Relaxed structures: KNbO3/PbSnO3 on SrZrO3(001)

Each layer is strained to the substrate's lattice, and an alloy is one ordered cell. In a superlattice, the layers' middles were held while the interfaces relaxed.

A superlattice of the two layers (K11Nb11O72Pb13Sn13), relaxed in r2SCAN:
120
Lattice="5.812 0 0 0 5.812 0 0 0 47.9128" pbc="T T T"
Sn 2.904 2.904 0
Nb 5.714 5.811 0.019
O 4.418 1.431 0.075
O 4.42 4.376 0.075
K 0.075 2.905 1.992
O 2.802 2.906 2.024
O 0.072 5.811 1.966
K 2.934 5.811 1.991
O 4.336 1.486 3.939
Nb 3.118 2.906 3.944
O 4.337 4.326 3.94
O 1.421 1.41 3.995
O 1.421 4.4 3.995
Nb 0.212 5.811 3.979
O 5.772 0 5.942
O 2.894 2.906 5.938
K 2.966 0 5.964
K 0.054 2.905 5.967
Nb 0 0 7.913
O 1.453 1.453 7.913
O 4.359 1.453 7.913
Nb 2.906 2.906 7.913
O 1.453 4.359 7.913
O 4.359 4.359 7.913
O 0 0 9.891
K 2.906 0 9.891
K 0 2.906 9.891
O 2.906 2.906 9.891
Nb 0 0 11.869
O 1.453 1.453 11.869
O 4.359 1.453 11.869
Nb 2.906 2.906 11.869
O 1.453 4.359 11.869
O 4.359 4.359 11.869
O 0 0 13.847
K 2.906 0 13.847
K 0 2.906 13.847
O 2.906 2.906 13.847
Nb 5.615 0.001 15.827
O 4.399 1.42 15.836
O 1.489 1.485 15.815
Nb 2.702 2.906 15.824
O 1.489 4.327 15.814
O 4.398 4.394 15.836
O 0.039 0.001 17.803
K 0.008 2.91 17.794
O 2.875 2.908 17.796
K 2.9 5.808 17.793
O 4.33 1.475 19.71
O 4.332 4.328 19.711
Nb 0.19 0.004 19.781
O 1.427 1.421 19.82
Nb 3.121 2.894 19.769
O 1.427 4.405 19.832
O 5.604 0.024 21.712
O 3.021 2.947 21.72
K 0.066 2.88 21.766
Pb 2.98 5.699 21.923
O 1.679 1.263 23.579
O 1.414 4.312 23.591
Sn 2.898 2.916 23.771
Sn 0.042 5.811 23.762
O 4.206 4.547 23.874
O 4.497 1.585 23.99
Pb 2.893 0.144 25.721
O 0.357 0.159 25.79
O 2.582 2.775 25.792
Pb 5.754 2.795 25.808
O 4.442 1.532 27.501
O 4.342 4.392 27.478
Sn 2.929 2.937 27.807
Sn 5.796 5.8 27.804
O 1.502 1.424 28.111
O 1.427 4.334 28.091
Pb 2.806 0.032 29.803
O 5.43 0.029 29.812
Pb 0.085 2.878 29.792
O 3.3 2.876 29.815
O 1.453 1.453 31.484
O 1.453 4.359 31.484
Sn 0 0 31.819
Sn 2.906 2.906 31.819
O 4.359 1.453 32.154
O 4.359 4.359 32.154
Pb 2.998 0.001 33.831
O 2.513 2.905 33.831
Pb 5.72 2.907 33.831
O 0.393 5.811 33.831
O 4.359 1.453 35.508
O 4.359 4.359 35.508
Sn 0 0 35.842
Sn 2.906 2.906 35.842
O 1.453 1.453 36.177
O 1.453 4.359 36.177
O 5.419 0.001 37.854
Pb 0.092 2.905 37.854
O 3.299 2.907 37.854
Pb 2.814 5.811 37.854
O 1.454 1.45 39.534
O 1.451 4.36 39.532
Sn 5.807 0.002 39.864
Sn 2.904 2.905 39.865
O 4.361 1.459 40.206
O 4.351 4.365 40.204
O 2.521 2.933 41.879
Pb 5.705 2.908 41.888
O 0.392 5.805 41.873
Pb 2.983 5.787 41.89
O 4.377 1.473 43.586
O 4.36 4.357 43.585
Sn 5.807 0.002 43.879
Sn 2.886 2.904 43.892
O 1.463 1.438 44.212
O 1.453 4.364 44.217
O 3.259 2.91 45.899
Pb 2.692 5.808 45.941
O 5.61 5.809 45.923
Pb 0.006 2.911 45.952
O 1.447 1.415 47.701
O 1.448 4.394 47.698
